Relaxed point defects in WSSe (Pnnm)

Each is one defect in a periodic cell, named by the atoms that it adds and removes. Nearby atoms may have rearranged, and its site needn't be the most stable one. Unless it was free, the lattice is the bulk crystal's, which may come from another functional.

W in place of one S atom (S23Se24W25, charge -3, atomic moments summing to 0.8 μB), relaxed in r2SCAN+rVV10:
72
Lattice="11.177 0 0 5.5885 0 -9.7029 0 12.895 0" pbc="T T T"
W 10.115 1.786 -9.695
W 7.666 3.103 -9.698
W 13.204 3.112 -9.697
Se 9.493 4.839 -9.699
Se 15.028 4.866 -9.702
W 9.215 9.715 -9.695
Se 12.194 1.398 -8.076
Se 6.714 1.453 -8.076
W 4.779 3.161 -8.095
S 6.665 4.66 -8.119
S 12.236 4.693 -8.115
S 10.131 8.164 -8.107
S 15.72 8.186 -8.106
W 6.411 9.695 -8.085
W 11.96 9.719 -8.095
Se 15.721 11.414 -8.093
Se 10.118 11.49 -8.129
W 10.314 3.27 -7.82
S 3.81 1.668 -6.49
W 13.131 3.207 -6.487
Se 3.827 4.916 -6.532
Se 7.333 7.975 -6.473
Se 12.91 7.989 -6.488
W 9.202 9.695 -6.513
W 14.788 9.697 -6.481
S 7.339 11.214 -6.47
S 12.927 11.213 -6.471
S 9.38 1.674 -6.35
W 7.57 3.212 -6.423
Se 9.327 5.051 -6.333
Se 6.593 1.504 -4.85
W 4.72 3.224 -4.898
S 12.187 4.729 -4.867
S 4.539 8.181 -4.86
S 10.123 8.194 -4.863
W 6.398 9.695 -4.857
W 11.993 9.699 -4.86
Se 4.54 11.416 -4.856
Se 10.121 11.407 -4.86
Se 12.183 1.514 -4.848
W 10.307 3.23 -4.796
S 6.604 4.721 -4.824
S 3.784 1.666 -3.352
Se 3.752 5.057 -3.362
W 1.981 3.221 -3.272
S 9.405 1.666 -3.214
W 7.543 3.195 -3.207
Se 9.411 4.915 -3.167
Se 7.324 7.985 -3.232
Se 12.917 7.977 -3.246
W 3.61 9.691 -3.233
W 9.199 9.697 -3.22
S 7.338 11.211 -3.247
S 12.93 11.213 -3.244
W 4.721 3.27 -1.885
Se 6.598 1.401 -1.611
Se 1.131 1.459 -1.628
W 10.366 3.161 -1.601
S 1.076 4.662 -1.573
S 6.646 4.686 -1.583
S 4.54 8.184 -1.612
S 10.136 8.173 -1.616
W 6.385 9.719 -1.62
W 11.991 9.696 -1.632
Se 10.133 11.426 -1.624
Se 4.529 11.467 -1.594
S 9.481 1.612 -0.001
Se 1.75 7.978 -0.007
Se 7.317 7.999 -0.005
W 9.2 9.705 -0.02
S 1.744 11.215 -0.006
S 7.328 11.239 -0.005

W in place of one Se atom (S24Se23W25, charge -2), loosely relaxed in r2SCAN+rVV10:
72
Lattice="11.177 0 0 5.5885 0 -9.7029 0 12.895 0" pbc="T T T"
Se 7.422 7.851 -9.663
S 7.407 11.131 -9.661
S 12.986 11.139 -9.664
Se 12.985 7.893 -9.643
W 9.256 9.605 -9.635
W 14.845 9.62 -9.644
W 10.293 3.354 -8.26
S 6.608 4.843 -8.163
Se 6.613 1.642 -8.141
Se 12.137 1.599 -8.113
W 4.722 3.316 -8.124
S 12.147 4.83 -8.146
W 6.466 9.62 -8.054
S 10.211 8.09 -8.037
S 15.787 8.106 -8.032
W 12.059 9.622 -8.044
Se 10.193 11.34 -8.035
Se 15.779 11.339 -8.028
S 9.356 1.845 -6.562
Se 9.375 5.042 -6.598
S 3.792 1.8 -6.498
W 7.499 3.348 -6.513
W 13.089 3.302 -6.495
Se 3.793 5.004 -6.463
Se 7.391 7.918 -6.414
Se 12.988 7.908 -6.418
W 9.278 9.616 -6.421
W 14.853 9.621 -6.411
S 7.392 11.116 -6.408
S 12.993 11.144 -6.413
Se 6.587 1.6 -4.907
Se 12.127 1.581 -4.911
W 10.289 3.321 -4.92
S 6.542 4.844 -4.856
S 12.144 4.821 -4.893
W 4.715 3.29 -4.834
S 4.602 8.078 -4.808
S 10.201 8.105 -4.799
W 6.449 9.61 -4.77
W 12.06 9.624 -4.792
Se 4.589 11.328 -4.779
Se 10.188 11.337 -4.796
S 3.714 1.705 -3.323
S 9.337 1.819 -3.294
W 13.04 3.28 -3.268
Se 9.33 5.007 -3.274
W 7.441 3.308 -3.248
Se 7.4 7.884 -3.176
Se 12.978 7.88 -3.191
W 3.673 9.574 -3.177
W 9.262 9.613 -3.182
S 1.832 11.124 -3.171
S 7.401 11.127 -3.166
Se 3.675 5.049 -3.124
W 4.717 3.153 -1.684
Se 6.642 1.51 -1.639
Se 0.981 1.6 -1.627
W 10.29 3.303 -1.65
S 0.994 4.829 -1.647
S 10.193 8.099 -1.562
W 6.468 9.589 -1.559
W 12.073 9.595 -1.565
Se 4.598 11.297 -1.56
Se 10.198 11.324 -1.565
S 6.451 4.837 -1.486
S 4.576 7.987 -1.494
W 4.225 5.412 -0.701
S 3.779 1.733 -0.06
W 2.017 3.358 -0.09
S 9.394 1.78 -0.025
W 7.513 3.279 -0.001
Se 9.371 5.012 -0.032

W in place of one Se atom (S24Se23W25, charge -4), loosely relaxed in r2SCAN+rVV10:
72
Lattice="11.177 0 0 5.5885 0 -9.7029 0 12.895 0" pbc="T T T"
S 14.941 1.826 -9.696
S 9.353 1.965 -9.699
W 13.101 3.376 -9.692
W 7.563 3.502 -9.694
Se 14.994 5.058 -9.693
W 9.282 9.316 -9.699
Se 10.168 11.156 -8.163
Se 6.617 1.692 -8.114
Se 12.1 1.692 -8.102
W 4.709 3.338 -8.075
W 10.254 3.492 -8.146
S 12.157 4.909 -8.105
S 10.239 7.728 -8.078
S 15.816 8.065 -8.084
W 6.525 9.548 -8.053
W 12.08 9.529 -8.138
Se 15.829 11.283 -8.092
S 6.562 4.895 -8.047
S 3.762 1.826 -6.46
S 9.362 1.894 -6.528
W 13.076 3.341 -6.47
Se 3.773 5.044 -6.457
Se 9.33 5.099 -6.484
Se 7.381 7.804 -6.465
Se 13.011 7.858 -6.479
W 9.22 9.517 -6.515
W 14.864 9.583 -6.477
S 7.424 11.076 -6.464
S 12.985 11.073 -6.509
W 7.485 3.375 -6.441
W 10.282 3.332 -4.856
S 12.126 4.86 -4.875
S 4.61 8.061 -4.856
S 10.2 8.063 -4.859
W 6.484 9.557 -4.854
W 12.07 9.562 -4.877
Se 10.186 11.263 -4.904
Se 6.569 1.63 -4.843
Se 12.158 1.625 -4.849
W 4.697 3.338 -4.833
S 6.538 4.868 -4.812
Se 4.604 11.258 -4.811
Se 12.962 7.807 -3.262
S 13.009 11.077 -3.258
S 9.35 1.825 -3.229
S 3.777 1.893 -3.166
W 7.488 3.347 -3.217
W 1.896 3.368 -3.245
Se 9.365 5.043 -3.238
Se 3.735 5.1 -3.206
Se 7.421 7.863 -3.235
W 3.623 9.518 -3.204
W 9.286 9.583 -3.236
S 7.394 11.061 -3.207
W 12.108 9.552 -1.668
Se 1.023 1.688 -1.572
Se 6.516 1.692 -1.585
W 10.294 3.337 -1.61
S 0.968 4.89 -1.646
S 6.572 4.912 -1.582
S 4.638 7.754 -1.627
S 10.228 8.058 -1.633
W 6.484 9.524 -1.568
Se 4.575 11.152 -1.55
Se 10.239 11.288 -1.622
W 4.669 3.495 -1.545
W 3.811 6.184 -0.005
Se 1.757 7.513 -0.016
Se 7.455 7.82 -0.004
W 9.304 9.566 -0.012
S 1.912 10.952 -0.006
S 7.425 11.068 -0.007

W in place of one Se atom (S24Se23W25, charge +1, atomic moments summing to 0.9 μB), relaxed in r2SCAN+rVV10:
72
Lattice="11.177 0 0 5.5885 0 -9.7029 0 12.895 0" pbc="T T T"
S 9.356 1.644 -9.698
S 14.991 1.771 -9.698
W 7.586 3.269 -9.695
W 13.119 3.268 -9.698
Se 14.977 5 -9.697
W 10.276 3.237 -8.152
Se 12.201 1.548 -8.095
Se 6.569 1.568 -8.056
W 4.721 3.292 -8.071
S 6.602 4.793 -8.08
S 12.135 4.787 -8.127
S 10.201 8.121 -8.106
S 15.791 8.123 -8.087
W 6.478 9.632 -8.088
W 12.064 9.64 -8.094
Se 10.198 11.356 -8.085
Se 15.789 11.352 -8.088
Se 9.342 5.017 -6.569
S 9.337 1.759 -6.471
W 13.085 3.289 -6.475
Se 7.397 7.927 -6.466
Se 12.988 7.93 -6.473
W 9.266 9.635 -6.476
W 14.856 9.64 -6.474
S 7.407 11.155 -6.474
S 12.997 11.159 -6.475
S 3.784 1.793 -6.444
W 7.486 3.284 -6.446
Se 3.78 5.004 -6.447
Se 12.143 1.577 -4.877
W 10.286 3.297 -4.888
S 12.145 4.807 -4.874
S 4.614 8.124 -4.856
S 10.202 8.125 -4.855
W 6.472 9.641 -4.854
W 12.06 9.643 -4.859
Se 4.603 11.353 -4.853
Se 10.191 11.354 -4.859
Se 6.553 1.58 -4.82
W 4.698 3.302 -4.803
S 6.559 4.811 -4.827
S 3.75 1.763 -3.221
S 9.364 1.791 -3.249
W 1.893 3.283 -3.25
W 7.496 3.293 -3.22
Se 9.371 5.005 -3.248
Se 7.399 7.929 -3.237
Se 12.984 7.928 -3.247
W 3.677 9.634 -3.237
W 9.267 9.639 -3.24
S 7.409 11.157 -3.236
S 12.996 11.155 -3.237
Se 3.745 5.016 -3.12
Se 6.613 1.547 -1.602
Se 0.981 1.57 -1.638
W 10.307 3.291 -1.62
S 1.013 4.789 -1.616
S 6.551 4.791 -1.568
S 4.613 8.122 -1.605
S 10.202 8.123 -1.623
W 6.476 9.64 -1.619
W 12.066 9.632 -1.626
Se 4.609 11.355 -1.626
Se 10.201 11.351 -1.622
W 4.693 3.238 -1.541
W 3.782 5.107 -0.004
Se 1.836 7.914 -0.004
Se 7.405 7.929 -0.004
W 9.272 9.638 -0.004
W 3.681 9.655 -0.005
S 1.814 11.153 -0.004
S 7.413 11.158 -0.004

W in place of one Se atom (S24Se23W25, charge -1, atomic moments summing to 2.6 μB), loosely relaxed in r2SCAN+rVV10:
72
Lattice="11.177 0 0 5.5885 0 -9.7029 0 12.895 0" pbc="T T T"
W 7.545 3.265 -9.698
W 13.115 3.265 -9.7
Se 14.974 4.985 -9.701
Se 12.989 7.934 -9.701
W 9.271 9.67 -9.7
Se 6.571 1.55 -8.066
Se 12.182 1.546 -8.093
W 4.714 3.274 -8.081
W 10.278 3.257 -8.138
S 6.599 4.787 -8.097
S 12.129 4.78 -8.121
S 10.199 8.132 -8.103
S 15.792 8.131 -8.084
W 6.477 9.644 -8.084
W 12.059 9.651 -8.089
Se 10.198 11.376 -8.079
Se 15.787 11.363 -8.084
S 3.78 1.768 -6.461
S 9.349 1.755 -6.472
W 7.493 3.279 -6.458
W 13.091 3.274 -6.473
Se 3.781 4.99 -6.459
Se 9.36 4.991 -6.549
Se 7.399 7.931 -6.465
Se 12.986 7.936 -6.469
W 9.266 9.647 -6.475
W 14.856 9.648 -6.469
S 7.405 11.163 -6.469
S 12.997 11.167 -6.469
Se 12.153 1.562 -4.868
W 10.291 3.275 -4.866
S 12.149 4.79 -4.865
S 10.201 8.135 -4.853
W 12.061 9.651 -4.852
Se 10.19 11.365 -4.852
Se 6.565 1.567 -4.839
W 4.705 3.282 -4.833
S 6.562 4.797 -4.836
S 4.613 8.132 -4.849
W 6.472 9.647 -4.85
Se 4.603 11.363 -4.848
S 3.761 1.749 -3.242
S 9.362 1.766 -3.243
W 1.9 3.269 -3.244
W 7.502 3.278 -3.228
Se 9.373 4.989 -3.244
Se 7.398 7.934 -3.231
Se 12.986 7.931 -3.24
W 3.677 9.644 -3.23
W 9.266 9.648 -3.234
S 7.407 11.165 -3.232
S 12.997 11.165 -3.231
Se 3.759 4.986 -3.146
Se 6.61 1.537 -1.612
Se 0.981 1.551 -1.627
W 4.706 3.243 -1.578
W 10.3 3.274 -1.617
S 1.014 4.78 -1.602
S 6.545 4.78 -1.578
S 4.607 8.127 -1.593
S 10.203 8.131 -1.616
W 6.471 9.648 -1.614
W 12.066 9.643 -1.62
Se 4.608 11.371 -1.622
Se 10.198 11.362 -1.617
S 3.773 1.696 -0.005
S 9.385 1.752 0.001
W 3.783 5.164 -0.043
Se 1.843 7.922 0
W 9.271 9.646 0.001
S 1.812 11.167 0
S 7.411 11.166 -0.001

W in place of one Se atom (S24Se23W25, charge -3, atomic moments summing to 0.9 μB), loosely relaxed in r2SCAN+rVV10:
72
Lattice="11.177 0 0 5.5885 0 -9.7029 0 12.895 0" pbc="T T T"
S 14.945 1.836 -9.687
S 9.356 1.953 -9.69
W 13.098 3.38 -9.687
W 7.576 3.503 -9.678
Se 14.988 5.062 -9.685
Se 10.168 11.16 -8.158
Se 6.616 1.698 -8.106
Se 12.102 1.699 -8.092
W 4.711 3.349 -8.068
W 10.244 3.493 -8.139
S 12.149 4.91 -8.1
S 10.216 7.781 -8.104
S 15.81 8.05 -8.095
W 6.514 9.541 -8.068
W 12.059 9.497 -8.127
Se 15.817 11.274 -8.099
S 6.566 4.904 -8.042
S 3.767 1.836 -6.451
S 9.364 1.896 -6.516
W 13.077 3.352 -6.46
Se 9.334 5.102 -6.471
Se 7.377 7.806 -6.47
Se 13.007 7.84 -6.477
W 9.222 9.515 -6.512
W 14.859 9.569 -6.489
S 7.417 11.071 -6.474
S 12.978 11.058 -6.518
W 7.489 3.38 -6.436
Se 3.776 5.051 -6.447
S 12.132 4.866 -4.862
S 4.613 8.052 -4.869
S 10.199 8.055 -4.863
W 6.48 9.556 -4.86
W 12.065 9.556 -4.882
Se 10.184 11.258 -4.903
Se 6.57 1.638 -4.836
Se 12.161 1.634 -4.841
W 4.699 3.349 -4.821
W 10.288 3.342 -4.85
S 6.542 4.873 -4.808
Se 4.595 11.253 -4.827
Se 7.424 7.85 -3.255
Se 12.96 7.81 -3.265
S 13.003 11.062 -3.254
S 9.353 1.835 -3.222
S 3.777 1.889 -3.165
W 1.901 3.372 -3.234
W 7.487 3.353 -3.209
Se 9.367 5.048 -3.228
Se 3.739 5.103 -3.185
W 3.639 9.512 -3.219
W 9.283 9.572 -3.24
S 7.395 11.059 -3.217
S 4.655 7.838 -1.658
W 12.099 9.535 -1.652
Se 1.025 1.696 -1.563
Se 6.529 1.686 -1.58
W 10.297 3.348 -1.599
S 0.978 4.893 -1.628
S 6.562 4.915 -1.571
S 10.222 8.043 -1.634
W 6.475 9.506 -1.601
Se 4.58 11.168 -1.572
Se 10.236 11.275 -1.625
W 4.677 3.476 -1.542
W 3.858 6.103 -0.047
Se 1.791 7.535 -0.008
Se 7.447 7.814 -0.014
W 3.694 9.348 -0.015
W 9.297 9.556 -0.018
S 1.9 10.963 -0.009
S 7.406 11.045 -0.008

One Se vacancy (S48Se47W48, charge -2), loosely relaxed in r2SCAN+rVV10:
143
Lattice="11.177 0 9.7029 -11.177 0 9.7029 0 -12.895 9.7029" pbc="T T T"
S 1.799 -1.709 3.235
S -0.997 -4.742 4.849
Se -1.005 -1.51 4.849
W 0.864 -3.226 4.853
Se 1.791 -4.944 6.469
W -1.93 -3.226 6.466
W 3.657 -3.227 6.469
S -3.79 -1.708 6.465
S 1.799 -1.707 6.467
W -0.834 -9.648 8.093
S 1.111 -8.186 8.149
S -0.993 -4.74 8.084
S 4.591 -4.742 8.088
W -4.724 -3.225 8.082
W 0.867 -3.224 8.084
W 6.451 -3.223 8.084
Se -6.593 -1.514 8.082
Se -1.004 -1.511 8.083
Se 4.584 -1.509 8.082
Se -1.753 -7.934 9.706
Se -3.798 -4.938 9.701
Se 1.798 -4.94 9.702
W -7.52 -3.226 9.702
W -1.929 -3.225 9.702
W 3.658 -3.22 9.702
S -9.379 -1.709 9.702
S -3.79 -1.711 9.702
S 1.796 -1.706 9.702
S 7.386 -1.707 9.701
W 2.11 -9.696 9.767
Se 1.021 -11.376 11.312
W 4.573 -9.749 11.323
W -0.836 -9.646 11.325
S 1.091 -8.156 11.309
S -4.588 -8.124 11.326
S -6.585 -4.742 11.319
S -0.993 -4.739 11.319
S 4.591 -4.741 11.315
W -4.724 -3.225 11.322
W 0.867 -3.223 11.321
W 6.451 -3.223 11.319
Se -6.593 -1.514 11.32
Se -1.004 -1.51 11.319
Se 4.584 -1.508 11.32
Se 10.172 -1.509 11.319
S -1.789 -11.159 12.937
W -3.652 -9.643 12.938
Se -1.77 -7.936 12.943
Se 3.762 -7.941 12.865
Se -9.388 -4.94 12.937
Se -3.797 -4.939 12.937
Se 1.791 -4.941 12.935
Se 7.376 -4.941 12.933
W -7.518 -3.227 12.939
W -1.93 -3.224 12.937
W 3.657 -3.226 12.934
W 9.244 -3.226 12.935
S -3.79 -1.706 12.937
S 1.799 -1.704 12.936
S 7.386 -1.706 12.936
S 3.782 -11.226 12.977
W 1.942 -9.684 12.962
Se -7.387 -7.938 12.961
Se -4.583 -11.363 14.549
W 4.71 -9.651 14.549
S 6.573 -8.135 14.545
S 4.592 -4.743 14.55
Se 0.988 -11.374 14.578
Se 6.591 -11.352 14.561
W -6.463 -9.66 14.567
W -0.873 -9.653 14.57
S -4.603 -8.143 14.569
S 0.992 -8.144 14.559
S -6.584 -4.744 14.555
S -0.996 -4.74 14.554
W -4.724 -3.225 14.554
W 0.865 -3.222 14.55
W 6.452 -3.225 14.55
Se -6.593 -1.511 14.555
Se -1.005 -1.507 14.554
Se 4.585 -1.51 14.55
S -7.395 -11.238 16.128
S -1.814 -11.174 16.18
S 3.788 -11.159 16.18
W -9.213 -9.686 16.161
W -3.681 -9.669 16.179
W 1.921 -9.649 16.182
W 7.526 -9.638 16.177
Se -1.821 -7.944 16.192
Se 3.789 -7.935 16.16
Se 9.413 -7.932 16.177
Se -3.8 -4.94 16.172
Se 1.789 -4.939 16.168
Se 7.379 -4.94 16.168
W -1.931 -3.223 16.172
W 3.658 -3.226 16.167
S -3.791 -1.707 16.17
S 1.799 -1.707 16.169
Se -7.387 -7.959 16.266
Se -10.141 -11.363 17.826
Se -4.596 -11.408 17.779
Se 0.993 -11.359 17.8
Se 6.601 -11.345 17.792
W -6.546 -9.791 17.776
W -0.885 -9.658 17.801
W 4.723 -9.638 17.791
S -4.72 -8.207 17.818
S 0.975 -8.136 17.796
S 6.59 -8.123 17.79
S -0.996 -4.74 17.788
S 4.592 -4.741 17.786
W 0.863 -3.221 17.785
Se -1.004 -1.507 17.788
S -7.352 -11.316 19.404
S -1.826 -11.175 19.413
S 3.789 -11.153 19.409
S 9.399 -11.148 19.409
W -3.713 -9.688 19.401
W 1.919 -9.645 19.411
W 7.53 -9.635 19.41
Se -1.846 -7.96 19.41
Se 3.791 -7.933 19.411
Se -3.802 -4.94 19.404
Se 1.787 -4.936 19.404
W -1.932 -3.226 19.404
Se -4.626 -11.387 21.034
Se 0.992 -11.359 21.025
Se 6.6 -11.347 21.023
W -0.885 -9.655 21.02
W 4.723 -9.64 21.029
S -4.731 -8.204 20.988
S 0.976 -8.135 21.028
S -0.997 -4.741 21.021
W 0.863 -3.223 21.025
S -1.821 -11.169 22.638
S 3.787 -11.162 22.637
W -3.686 -9.658 22.636
W 1.92 -9.651 22.642
Se -1.821 -7.938 22.629
W -0.873 -9.65 24.25
Se 0.988 -11.371 24.253
S 0.999 -8.148 24.273
S -1.787 -11.158 25.883

One W vacancy (S48Se48W47, charge -4), relaxed in r2SCAN+rVV10:
143
Lattice="11.177 0 9.7029 -11.177 0 9.7029 0 -12.895 9.7029" pbc="T T T"
S 1.799 -1.699 3.234
S -0.992 -4.741 4.849
Se -1.001 -1.507 4.849
W 0.869 -3.224 4.85
Se 1.79 -4.952 6.468
W -1.928 -3.228 6.469
W 3.658 -3.228 6.469
S -3.787 -1.709 6.467
S 1.8 -1.712 6.471
S 0.976 -8.252 8.043
S -0.993 -4.749 8.084
S 4.593 -4.75 8.085
W -4.727 -3.221 8.086
W 0.867 -3.233 8.086
W 6.451 -3.227 8.087
Se -6.593 -1.497 8.089
Se -1.001 -1.515 8.086
Se 4.585 -1.512 8.086
Se -1.735 -8.001 9.712
Se 3.916 -7.911 9.712
Se 1.793 -4.958 9.702
Se -3.798 -4.941 9.703
W -7.519 -3.217 9.703
W -1.926 -3.231 9.703
W 3.661 -3.235 9.703
S -9.38 -1.698 9.703
S -3.786 -1.708 9.703
S 1.802 -1.716 9.703
S 7.389 -1.709 9.703
S -4.581 -8.171 11.335
S 4.593 -4.75 11.321
S -6.585 -4.738 11.318
S -0.993 -4.749 11.321
W -4.726 -3.221 11.32
W 0.867 -3.233 11.32
W 6.451 -3.228 11.319
Se -6.593 -1.497 11.316
Se -1.001 -1.515 11.319
Se 4.584 -1.513 11.319
Se 10.176 -1.496 11.319
Se 0.944 -11.412 11.397
W -0.879 -9.694 11.403
S 0.984 -8.268 11.368
S 3.767 -11.167 12.89
Se 3.759 -7.99 12.901
Se 1.79 -4.953 12.937
Se -9.385 -4.939 12.935
Se -3.798 -4.94 12.936
Se 7.38 -4.941 12.937
W -7.519 -3.222 12.935
W -1.928 -3.228 12.937
W 3.658 -3.228 12.937
W 9.249 -3.224 12.933
S -3.787 -1.709 12.938
S 1.8 -1.712 12.935
S 7.388 -1.709 12.935
S -1.83 -11.208 12.996
W -3.675 -9.678 12.981
W 1.871 -9.691 12.989
Se -7.372 -7.971 12.959
Se -1.816 -7.969 12.989
Se 6.575 -11.391 14.536
W 4.711 -9.681 14.537
S 6.567 -8.163 14.533
Se -4.602 -11.391 14.59
Se 0.992 -11.41 14.602
W -6.465 -9.678 14.587
W -0.869 -9.688 14.597
S -4.608 -8.161 14.592
S 0.985 -8.163 14.605
S -6.585 -4.742 14.552
S -0.992 -4.741 14.556
S 4.592 -4.743 14.556
W -4.724 -3.224 14.555
W 0.869 -3.225 14.556
W 6.452 -3.224 14.554
Se -6.593 -1.508 14.553
Se -1.001 -1.507 14.556
Se 4.583 -1.508 14.555
W -9.308 -9.685 16.135
W 7.503 -9.678 16.142
Se 9.359 -7.969 16.136
S -7.412 -11.163 16.237
S -1.794 -11.206 16.203
S 3.797 -11.196 16.168
W -3.637 -9.678 16.194
W 1.93 -9.685 16.203
Se -7.417 -7.987 16.224
Se -1.781 -7.967 16.199
Se 3.805 -7.972 16.166
Se -3.797 -4.941 16.171
Se 1.792 -4.94 16.173
Se 7.378 -4.94 16.172
W -1.928 -3.224 16.175
W 3.657 -3.222 16.174
S -3.789 -1.709 16.173
S 1.799 -1.699 16.172
Se -10.23 -11.399 17.733
W 10.297 -9.692 17.721
Se -4.553 -11.389 17.805
Se 1.015 -11.398 17.807
Se 6.605 -11.385 17.792
W -6.39 -9.655 17.829
W -0.85 -9.684 17.808
W 4.731 -9.682 17.791
S 1.007 -8.161 17.806
S 6.596 -8.172 17.789
S -4.543 -8.142 17.796
S -0.992 -4.74 17.789
S 4.592 -4.738 17.79
W 0.864 -3.216 17.786
Se -1.001 -1.496 17.789
S -1.782 -11.202 19.414
S 3.803 -11.193 19.414
S 9.42 -11.17 19.414
S -7.392 -11.059 19.413
W -3.625 -9.669 19.414
W 1.939 -9.681 19.414
W 7.534 -9.68 19.414
Se -1.763 -7.962 19.414
Se 3.812 -7.973 19.414
Se -3.799 -4.947 19.405
Se 1.79 -4.933 19.405
W -1.93 -3.228 19.406
Se -4.552 -11.39 21.021
Se 1.015 -11.398 21.021
Se 6.604 -11.385 21.036
W -6.391 -9.657 20.998
W -0.85 -9.684 21.019
W 4.73 -9.681 21.036
S 1.006 -8.161 21.021
S -4.545 -8.143 21.031
S -0.992 -4.74 21.022
W 0.864 -3.216 21.026
S -1.794 -11.206 22.625
W -3.639 -9.679 22.631
W 1.929 -9.684 22.625
Se -1.783 -7.968 22.629
S 3.796 -11.195 22.66
Se 0.992 -11.408 24.228
W -0.869 -9.688 24.231
S 0.983 -8.161 24.22
S -1.829 -11.208 25.833

One S vacancy (S47Se48W48, charge -2), relaxed in r2SCAN+rVV10:
143
Lattice="11.177 0 9.7029 -11.177 0 9.7029 0 -12.895 9.7029" pbc="T T T"
S 1.801 -1.709 3.233
S -0.993 -4.741 4.852
W 0.867 -3.223 4.852
Se -1.003 -1.512 4.852
Se 1.793 -4.939 6.469
W -1.93 -3.226 6.469
W 3.66 -3.224 6.467
S -3.789 -1.709 6.471
S 1.801 -1.706 6.469
W -0.864 -9.674 8.094
S 0.967 -8.123 8.087
S -0.994 -4.743 8.086
S 4.595 -4.738 8.085
W -4.723 -3.226 8.089
W 0.866 -3.223 8.087
W 6.456 -3.222 8.087
Se -6.594 -1.513 8.09
Se -1.004 -1.511 8.086
Se 4.586 -1.509 8.084
W 1.929 -9.552 9.727
Se -1.806 -7.972 9.708
Se 3.767 -7.861 9.703
Se -3.796 -4.944 9.702
Se 1.792 -4.935 9.703
W -7.518 -3.234 9.703
W -1.933 -3.226 9.703
W 3.661 -3.223 9.703
S -9.375 -1.712 9.703
S -3.789 -1.707 9.702
S 1.802 -1.705 9.703
S 7.392 -1.706 9.703
Se 1.068 -11.358 11.272
W -0.866 -9.673 11.329
S -4.6 -8.184 11.335
S 0.961 -8.114 11.34
S -6.581 -4.746 11.321
S -0.993 -4.742 11.32
S 4.595 -4.738 11.321
W -4.723 -3.226 11.316
W 0.867 -3.223 11.32
W 6.456 -3.222 11.319
Se -6.595 -1.514 11.315
Se -1.003 -1.51 11.319
Se 4.586 -1.508 11.321
Se 10.179 -1.51 11.32
S 3.8 -11.147 12.824
S -1.788 -11.203 12.944
W 1.912 -9.654 12.91
Se 3.82 -7.98 12.89
Se -9.385 -4.943 12.939
Se -3.798 -4.939 12.937
Se 1.794 -4.938 12.938
Se 7.38 -4.939 12.937
W -7.519 -3.228 12.936
W -1.929 -3.225 12.936
W 3.659 -3.223 12.939
W 9.25 -3.225 12.937
S -3.79 -1.709 12.934
S 1.801 -1.705 12.937
S 7.39 -1.708 12.938
W -3.659 -9.694 12.956
Se -7.379 -7.978 12.966
Se -1.803 -7.977 12.951
Se 1.015 -11.385 14.534
Se 6.582 -11.403 14.533
W 4.72 -9.69 14.537
S 6.576 -8.185 14.544
Se -6.593 -1.51 14.55
Se -4.593 -11.4 14.587
W -6.453 -9.687 14.584
W -0.863 -9.687 14.566
S -4.599 -8.18 14.576
S 0.994 -8.163 14.559
S -6.582 -4.742 14.555
S -0.993 -4.74 14.554
S 4.594 -4.742 14.553
W -4.724 -3.222 14.554
W 0.867 -3.222 14.554
W 6.453 -3.223 14.555
Se -1.002 -1.51 14.553
Se 4.585 -1.51 14.558
S -1.804 -11.201 16.188
S 3.782 -11.209 16.152
W -9.26 -9.657 16.214
W -3.665 -9.685 16.2
W 1.927 -9.686 16.169
W 7.518 -9.697 16.165
Se -7.357 -7.977 16.229
Se -1.794 -7.977 16.181
Se 3.798 -7.979 16.156
Se 9.375 -7.98 16.172
Se -3.796 -4.938 16.17
Se 1.792 -4.943 16.17
Se 7.379 -4.94 16.171
W -1.926 -3.224 16.172
W 3.659 -3.228 16.173
S -3.787 -1.707 16.17
S 1.801 -1.708 16.173
S -7.365 -11.139 16.301
Se 1.004 -11.397 17.792
Se 6.589 -11.402 17.788
W -0.861 -9.683 17.798
W 4.716 -9.696 17.784
S 1.002 -8.171 17.793
S 6.577 -8.185 17.785
S -4.59 -8.131 17.792
S -0.994 -4.741 17.789
S 4.595 -4.746 17.787
W 0.868 -3.226 17.789
Se -0.998 -1.509 17.789
Se -10.104 -11.352 17.865
Se -4.614 -11.402 17.861
W -6.397 -9.637 17.962
S -1.801 -11.194 19.412
S 3.786 -11.207 19.413
S 9.384 -11.193 19.414
W -3.644 -9.654 19.405
W 1.93 -9.688 19.413
W 7.512 -9.69 19.413
Se -1.771 -7.956 19.414
Se 3.801 -7.984 19.412
Se -3.796 -4.937 19.406
Se 1.79 -4.946 19.405
W -1.927 -3.224 19.406
W -6.433 -9.652 20.852
Se -4.625 -11.399 20.956
Se 1.004 -11.398 21.036
Se 6.589 -11.401 21.038
W -0.862 -9.685 21.027
W 4.716 -9.695 21.041
S 1.001 -8.172 21.035
S -4.607 -8.147 21.028
S -0.994 -4.742 21.023
W 0.868 -3.227 21.023
S -1.806 -11.205 22.635
W -3.669 -9.688 22.624
Se -1.798 -7.979 22.644
S 3.784 -11.208 22.675
W 1.927 -9.687 22.658
Se 1.016 -11.387 24.295
W -0.863 -9.69 24.258
S 0.994 -8.165 24.271
S -1.787 -11.205 25.882
